Relaxed structures from a DFT study of Zn(N(CH3)2)(C2H5) adsorbed on Mo(110)

They can include metastable forms and reference structures, such as a clean host or a free molecule. Learned potentials proposed many of the starting structures, and made any amorphous part.

A slab (C4H11Mo64NZn), relaxed in rev-vdW-DF2 with the first 32 atoms held:
81
Lattice="10.9074 0 0 -3.6358 10.2836 0 0 0 25" pbc="T T F"
Mo 0 0 6
Mo 2.727 0 6
Mo 5.454 0 6
Mo 8.181 0 6
Mo -0.909 2.571 6
Mo 1.818 2.571 6
Mo 4.545 2.571 6
Mo 7.272 2.571 6
Mo -1.818 5.142 6
Mo 0.909 5.142 6
Mo 3.636 5.142 6
Mo 6.363 5.142 6
Mo -2.727 7.713 6
Mo 0 7.713 6
Mo 2.727 7.713 6
Mo 5.454 7.713 6
Mo 0.909 1.285 8.226
Mo 3.636 1.285 8.226
Mo 6.363 1.285 8.226
Mo 9.089 1.285 8.226
Mo 0 3.856 8.226
Mo 2.727 3.856 8.226
Mo 5.454 3.856 8.226
Mo 8.181 3.856 8.226
Mo -0.909 6.427 8.226
Mo 1.818 6.427 8.226
Mo 4.545 6.427 8.226
Mo 7.272 6.427 8.226
Mo -1.818 8.998 8.226
Mo 0.909 8.998 8.226
Mo 3.636 8.998 8.226
Mo 6.363 8.998 8.226
Mo 4.534 2.557 10.446
Mo 6.352 5.127 10.433
Mo 10.903 0.005 10.462
Mo -0.91 2.574 10.458
Mo 1.814 2.574 10.461
Mo 7.272 2.563 10.459
Mo 0.903 5.144 10.46
Mo 3.632 5.142 10.461
Mo 9.063 5.162 10.485
Mo -2.726 7.715 10.463
Mo 0.007 7.713 10.462
Mo 2.733 7.71 10.463
Mo 5.479 7.692 10.484
Mo -0.912 10.282 10.466
Mo 1.819 10.279 10.464
Mo 4.547 10.279 10.457
Mo 0.905 1.301 12.603
Mo 3.639 1.296 12.594
Mo 6.378 1.279 12.602
Mo 9.091 1.292 12.603
Mo 0.003 3.846 12.603
Mo 2.725 3.866 12.603
Mo 5.437 3.852 12.591
Mo 8.17 3.852 12.579
Mo -0.881 6.427 12.6
Mo 1.821 6.434 12.598
Mo 4.568 6.414 12.601
Mo -1.805 9.027 12.568
Mo 0.917 9.002 12.601
Mo 3.626 9.001 12.599
Mo 6.362 9.041 12.592
Mo 7.267 6.464 12.836
Zn 6.567 4.753 14.841
N 7.43 6.688 14.942
H -1.46 6.019 15.036
H 5.493 7.44 15.384
C -2.141 6.737 15.536
H -1.706 7.755 15.457
H 6.814 8.635 15.559
C 6.536 7.568 15.707
H 5.362 1.96 15.757
H 7.072 1.943 16.214
C 6.084 2.341 16.498
C 6.077 3.865 16.552
H -2.171 6.461 16.609
H 5.082 4.253 16.821
H 6.606 7.346 16.788
H 6.795 4.245 17.299
H 5.818 1.893 17.472

A slab (C4H11Mo64NZn), relaxed in rev-vdW-DF2 with the first 32 atoms held:
81
Lattice="10.9074 0 0 -3.6358 10.2836 0 0 0 25" pbc="T T F"
Mo 0 0 6
Mo 2.727 0 6
Mo 5.454 0 6
Mo 8.181 0 6
Mo -0.909 2.571 6
Mo 1.818 2.571 6
Mo 4.545 2.571 6
Mo 7.272 2.571 6
Mo -1.818 5.142 6
Mo 0.909 5.142 6
Mo 3.636 5.142 6
Mo 6.363 5.142 6
Mo -2.727 7.713 6
Mo 0 7.713 6
Mo 2.727 7.713 6
Mo 5.454 7.713 6
Mo 0.909 1.285 8.226
Mo 3.636 1.285 8.226
Mo 6.363 1.285 8.226
Mo 9.089 1.285 8.226
Mo 0 3.856 8.226
Mo 2.727 3.856 8.226
Mo 5.454 3.856 8.226
Mo 8.181 3.856 8.226
Mo -0.909 6.427 8.226
Mo 1.818 6.427 8.226
Mo 4.545 6.427 8.226
Mo 7.272 6.427 8.226
Mo -1.818 8.998 8.226
Mo 0.909 8.998 8.226
Mo 3.636 8.998 8.226
Mo 6.363 8.998 8.226
Mo 4.55 2.587 10.442
Mo 8.167 7.703 10.442
Mo 0 0.001 10.462
Mo 5.451 0.003 10.455
Mo -0.902 2.566 10.472
Mo 1.817 2.57 10.462
Mo 7.275 2.57 10.466
Mo -1.816 5.139 10.466
Mo 0.912 5.139 10.465
Mo 3.635 5.145 10.458
Mo 6.359 5.144 10.46
Mo -0.003 7.715 10.456
Mo 2.701 7.731 10.486
Mo 5.45 7.713 10.458
Mo -0.889 10.269 10.465
Mo 4.548 10.281 10.465
Mo 0.926 1.273 12.64
Mo 3.673 1.316 12.562
Mo 6.37 1.303 12.588
Mo 9.112 1.279 12.605
Mo 0.014 3.837 12.605
Mo 2.722 3.86 12.605
Mo 5.444 3.86 12.598
Mo 8.177 3.858 12.601
Mo -0.923 6.413 12.587
Mo 1.815 6.409 12.579
Mo 4.559 6.417 12.605
Mo 7.265 6.435 12.598
Mo -1.835 8.953 12.562
Mo 3.651 9.007 12.579
Mo 6.358 9.002 12.605
Mo 0.887 9.011 12.862
Zn -0.849 10.244 14.795
N 1.068 8.869 14.915
H 5.895 0.316 15.234
H -0.201 7.194 15.226
H 1.496 6.958 15.746
C 0.665 7.689 15.691
H 3.017 9.06 15.747
C 2.061 9.62 15.694
H 0.122 0.81 16.224
H 1.169 2.237 16.228
C 2.222 0.366 16.654
C 0.991 1.268 16.722
H 0.395 7.976 16.724
H 1.704 9.78 16.728
H -1.599 9.682 17.15
H 3.087 0.832 17.156
H 0.694 1.482 17.764

A slab (C4H11Mo64NZn), relaxed in rev-vdW-DF2 with the first 32 atoms held:
81
Lattice="10.9074 0 0 -3.6358 10.2836 0 0 0 25" pbc="T T F"
Mo 0 0 6
Mo 2.727 0 6
Mo 5.454 0 6
Mo 8.181 0 6
Mo -0.909 2.571 6
Mo 1.818 2.571 6
Mo 4.545 2.571 6
Mo 7.272 2.571 6
Mo -1.818 5.142 6
Mo 0.909 5.142 6
Mo 3.636 5.142 6
Mo 6.363 5.142 6
Mo -2.727 7.713 6
Mo 0 7.713 6
Mo 2.727 7.713 6
Mo 5.454 7.713 6
Mo 0.909 1.285 8.226
Mo 3.636 1.285 8.226
Mo 6.363 1.285 8.226
Mo 9.089 1.285 8.226
Mo 0 3.856 8.226
Mo 2.727 3.856 8.226
Mo 5.454 3.856 8.226
Mo 8.181 3.856 8.226
Mo -0.909 6.427 8.226
Mo 1.818 6.427 8.226
Mo 4.545 6.427 8.226
Mo 7.272 6.427 8.226
Mo -1.818 8.998 8.226
Mo 0.909 8.998 8.226
Mo 3.636 8.998 8.226
Mo 6.363 8.998 8.226
Mo 1.806 2.558 10.433
Mo 7.261 10.267 10.443
Mo 5.45 0.005 10.461
Mo 8.176 0 10.462
Mo 4.517 2.589 10.485
Mo 7.267 2.572 10.457
Mo 9.994 2.57 10.461
Mo -1.812 5.14 10.461
Mo 0.936 5.123 10.486
Mo 3.638 5.145 10.461
Mo 6.37 5.14 10.463
Mo -2.724 7.71 10.463
Mo 0.004 7.708 10.459
Mo 2.723 7.718 10.462
Mo 5.452 7.71 10.466
Mo -0.908 10.28 10.462
Mo 0.898 1.272 12.591
Mo 3.617 1.299 12.594
Mo 6.369 1.275 12.599
Mo 9.079 1.297 12.6
Mo 0.017 3.838 12.595
Mo 5.493 3.868 12.592
Mo 8.189 3.859 12.6
Mo -0.919 6.427 12.6
Mo 7.285 6.43 12.603
Mo 1.81 6.459 12.597
Mo 4.566 6.454 12.568
Mo -1.808 8.997 12.604
Mo 0.912 9.005 12.599
Mo 3.635 9.008 12.602
Mo 6.37 9.005 12.593
Mo 2.757 3.881 12.834
Zn 1.607 2.467 14.836
N 2.943 4.095 14.946
H 1.452 5.601 15.117
H 4.516 2.711 15.299
H 4.976 4.432 15.492
H 3.125 6.145 15.496
C 2.409 5.302 15.584
C 4.164 3.69 15.656
H -2.285 9.728 15.806
H 2.861 0.087 16.467
C 1.184 1.502 16.525
C 1.767 0.093 16.595
H 0.088 1.487 16.621
H 3.981 3.627 16.745
H 2.217 5.128 16.661
H 1.582 2.14 17.333
H -2.087 9.894 17.565

A slab (C4H11Mo64NZn), relaxed in rev-vdW-DF2 with the first 32 atoms held:
81
Lattice="10.9074 0 0 -3.6358 10.2836 0 0 0 25" pbc="T T F"
Mo 0 0 6
Mo 2.727 0 6
Mo 5.454 0 6
Mo 8.181 0 6
Mo -0.909 2.571 6
Mo 1.818 2.571 6
Mo 4.545 2.571 6
Mo 7.272 2.571 6
Mo -1.818 5.142 6
Mo 0.909 5.142 6
Mo 3.636 5.142 6
Mo 6.363 5.142 6
Mo -2.727 7.713 6
Mo 0 7.713 6
Mo 2.727 7.713 6
Mo 5.454 7.713 6
Mo 0.909 1.285 8.226
Mo 3.636 1.285 8.226
Mo 6.363 1.285 8.226
Mo 9.089 1.285 8.226
Mo 0 3.856 8.226
Mo 2.727 3.856 8.226
Mo 5.454 3.856 8.226
Mo 8.181 3.856 8.226
Mo -0.909 6.427 8.226
Mo 1.818 6.427 8.226
Mo 4.545 6.427 8.226
Mo 7.272 6.427 8.226
Mo -1.818 8.998 8.226
Mo 0.909 8.998 8.226
Mo 3.636 8.998 8.226
Mo 6.363 8.998 8.226
Mo 0.922 5.152 10.442
Mo 4.54 10.268 10.442
Mo 0.001 0.001 10.462
Mo 2.719 0.005 10.472
Mo 5.45 0.001 10.466
Mo 1.818 2.57 10.462
Mo 4.541 2.573 10.465
Mo 7.275 2.568 10.456
Mo 9.978 2.585 10.466
Mo -1.815 5.14 10.455
Mo 3.639 5.142 10.458
Mo 6.389 5.123 10.486
Mo -0.002 7.715 10.466
Mo 2.73 7.71 10.46
Mo 5.455 7.71 10.458
Mo 8.177 7.715 10.465
Mo 0.891 1.298 12.64
Mo 3.613 1.292 12.605
Mo 6.354 1.267 12.587
Mo 9.053 1.255 12.562
Mo 5.437 3.848 12.579
Mo 0.016 3.901 12.562
Mo 2.731 3.853 12.605
Mo -0.895 6.441 12.587
Mo 1.824 6.419 12.598
Mo 4.53 6.438 12.605
Mo 7.275 6.446 12.579
Mo -1.832 9.018 12.605
Mo 0.912 8.996 12.601
Mo 3.646 8.995 12.598
Mo 6.368 8.995 12.605
Mo 8.2 3.841 12.861
Zn 9.938 2.617 14.797
N 8.005 3.972 14.913
H 6.844 2.22 15.228
H -1.664 5.669 15.231
C 7.023 3.203 15.69
H 6.058 3.745 15.742
C 8.383 5.16 15.69
H 7.539 5.877 15.74
H 0.754 0.416 16.229
H 1.722 1.898 16.251
C 0.872 1.389 16.734
C -0.405 2.224 16.658
H 7.382 3.047 16.724
H 8.651 4.878 16.726
H 9.658 1.707 17.144
H -0.278 3.195 17.166
H 1.167 1.18 17.777

A slab (C4H11Mo64NZn), relaxed in rev-vdW-DF2 with the first 32 atoms held:
81
Lattice="10.9074 0 0 -3.6358 10.2836 0 0 0 25" pbc="T T F"
Mo 0 0 6
Mo 2.727 0 6
Mo 5.454 0 6
Mo 8.181 0 6
Mo -0.909 2.571 6
Mo 1.818 2.571 6
Mo 4.545 2.571 6
Mo 7.272 2.571 6
Mo -1.818 5.142 6
Mo 0.909 5.142 6
Mo 3.636 5.142 6
Mo 6.363 5.142 6
Mo -2.727 7.713 6
Mo 0 7.713 6
Mo 2.727 7.713 6
Mo 5.454 7.713 6
Mo 0.909 1.285 8.226
Mo 3.636 1.285 8.226
Mo 6.363 1.285 8.226
Mo 9.089 1.285 8.226
Mo 0 3.856 8.226
Mo 2.727 3.856 8.226
Mo 5.454 3.856 8.226
Mo 8.181 3.856 8.226
Mo -0.909 6.427 8.226
Mo 1.818 6.427 8.226
Mo 4.545 6.427 8.226
Mo 7.272 6.427 8.226
Mo -1.818 8.998 8.226
Mo 0.909 8.998 8.226
Mo 3.636 8.998 8.226
Mo 6.363 8.998 8.226
Mo 5.444 7.697 10.445
Mo 7.26 10.27 10.433
Mo 2.7 0.017 10.484
Mo 5.449 0.001 10.457
Mo -0.881 2.553 10.485
Mo 1.82 2.573 10.463
Mo 4.552 2.568 10.462
Mo 7.276 2.571 10.458
Mo -1.814 5.138 10.46
Mo 0.907 5.148 10.462
Mo 3.635 5.139 10.466
Mo 6.367 5.139 10.461
Mo -2.726 7.71 10.461
Mo -0.005 7.718 10.463
Mo 2.722 7.712 10.463
Mo 4.537 10.282 10.459
Mo 3.677 1.298 12.592
Mo 6.368 1.289 12.603
Mo 9.092 1.272 12.582
Mo -0.009 3.882 12.599
Mo 2.751 3.88 12.568
Mo 5.47 3.858 12.603
Mo 8.169 3.856 12.602
Mo -0.904 6.432 12.598
Mo 1.817 6.436 12.601
Mo 4.555 6.435 12.594
Mo 7.282 6.43 12.604
Mo -1.839 9.015 12.601
Mo 0.915 8.989 12.6
Mo 3.624 9.011 12.601
Mo 6.364 8.982 12.591
Mo 0.945 1.296 12.838
Zn 10.49 0.051 14.845
N 1.115 1.524 14.941
H -0.205 3.189 15.044
H -1.148 10.245 15.374
H 3.158 1.612 15.546
C 0.704 2.794 15.54
H 1.51 3.553 15.46
C 2.252 0.985 15.699
H 4.919 7.993 15.884
H 4.075 9.531 16.113
C 4.87 8.888 16.525
H 0.458 2.667 16.613
C 6.212 9.61 16.581
H 2.027 0.975 16.782
H 7.011 8.947 16.95
H 9.805 0.199 17.256
H 4.538 8.558 17.525
